Relaxed surfaces of TcNaSn6Ge24Te32 (Cm)

Miller indices refer to the conventional cell with roughly a = 17.6 Å, b = 16.9 Å, c = 12.2 Å, beta = 87.1°. A slab's termination, or an adsorbate's site, needn't be the most stable one. Unless it was free, the lattice is the bulk crystal's, which may come from another functional.

A (001) slab (48 Ge, 2 Na, 12 Sn, 2 Tc and 64 Te atoms), relaxed in r2SCAN+rVV10 with the first 32 atoms held:
128
Lattice="16.8873 0 0 0 17.5317 0 0 0 26.9977" pbc="T T F"
Te 4.202 0.335 13.771
Te 12.685 0.335 13.771
Te 8.444 0.357 13.811
Te 0 4.734 13.76
Te 4.225 4.731 13.826
Te 8.444 4.709 13.773
Te 12.662 4.731 13.826
Te 0 9.123 13.811
Te 4.242 9.101 13.771
Te 12.646 9.101 13.771
Te 0 13.474 13.773
Te 4.219 13.497 13.826
Te 8.444 13.5 13.76
Te 12.669 13.497 13.826
Ge 2.087 2.172 14.008
Ge 6.328 2.221 13.993
Ge 10.559 2.221 13.993
Ge 14.801 2.172 14.008
Ge 2.114 6.602 13.989
Ge 6.339 6.593 13.988
Ge 10.548 6.593 13.988
Ge 14.773 6.602 13.989
Ge 6.357 10.938 14.008
Ge 10.53 10.938 14.008
Ge 2.116 10.987 13.993
Ge 14.772 10.987 13.993
Ge 2.105 15.359 13.988
Ge 6.33 15.368 13.989
Ge 10.558 15.368 13.989
Ge 14.783 15.359 13.988
Te 0 0.275 14.079
Te 8.444 9.041 14.079
Te 8.444 9.009 7.454
Te 8.444 0.383 7.573
Te 4.157 4.703 7.575
Te 12.73 4.703 7.575
Te 0 9.159 7.56
Te 4.215 13.53 7.562
Te 12.672 13.53 7.562
Te 4.296 0.409 7.705
Te 12.591 0.409 7.705
Te 0 4.764 7.684
Te 8.444 4.757 7.747
Te 4.225 9.084 7.718
Te 12.662 9.084 7.718
Te 0 13.428 7.698
Te 8.444 13.482 7.705
Ge 2.447 2.474 7.9
Ge 14.44 2.474 7.9
Ge 2.066 6.592 7.935
Ge 14.821 6.592 7.935
Ge 6.36 10.863 7.924
Ge 10.527 10.863 7.924
Ge 2.131 10.966 7.943
Ge 14.757 10.966 7.943
Ge 2.108 15.318 7.878
Ge 6.363 15.338 7.939
Ge 10.525 15.338 7.939
Ge 14.779 15.318 7.878
Ge 6.373 2.208 7.961
Ge 10.515 2.208 7.961
Ge 6.492 6.697 7.995
Ge 10.395 6.697 7.995
Ge 0 4.36 10.416
Ge 8.444 13.114 10.445
Ge 0 13.161 10.445
Sn 8.444 0.144 10.53
Ge 8.444 4.395 10.515
Ge 4.224 8.745 10.463
Ge 12.663 8.745 10.463
Sn 0 8.927 10.509
Sn 4.187 13.338 10.532
Sn 12.7 13.338 10.532
Ge 4.186 17.513 10.459
Ge 12.701 17.513 10.459
Te 2.08 2.48 10.596
Te 14.807 2.48 10.596
Sn 4.272 4.587 10.57
Sn 12.615 4.587 10.57
Na 8.444 9.013 10.573
Te 2.105 15.662 10.591
Te 14.782 15.662 10.591
Te 6.381 2.489 10.721
Te 10.506 2.489 10.721
Te 2.138 6.864 10.69
Te 6.329 6.881 10.7
Te 10.558 6.881 10.7
Te 14.749 6.864 10.69
Te 2.077 11.247 10.694
Te 6.379 11.229 10.657
Te 10.508 11.229 10.657
Te 14.81 11.247 10.694
Te 6.289 15.632 10.687
Te 10.598 15.632 10.687
Na 0 0.262 10.953
Ge 0 4.316 16.495
Ge 8.444 4.399 16.517
Ge 4.238 8.758 16.501
Ge 12.649 8.758 16.501
Ge 0 13.162 16.504
Ge 8.444 13.161 16.488
Ge 4.17 17.48 16.504
Ge 12.718 17.48 16.504
Tc 8.444 8.981 16.63
Sn 8.444 0.109 16.741
Sn 0 8.852 16.735
Te 2.003 15.745 16.737
Te 14.884 15.745 16.737
Te 1.887 2.304 16.759
Te 15 2.304 16.759
Te 6.385 2.499 16.763
Te 10.503 2.499 16.763
Sn 4.14 4.375 16.759
Sn 12.747 4.375 16.759
Te 2.208 6.888 16.757
Te 14.68 6.888 16.757
Te 6.493 7.103 16.756
Te 10.394 7.103 16.756
Te 6.585 11.088 16.774
Te 10.303 11.088 16.774
Te 2.053 11.259 16.762
Te 14.834 11.259 16.762
Sn 4.194 13.237 16.755
Sn 12.693 13.237 16.755
Te 6.251 15.648 16.757
Te 10.636 15.648 16.757
Tc 0 0.028 16.905
Te 0 0.024 19.409
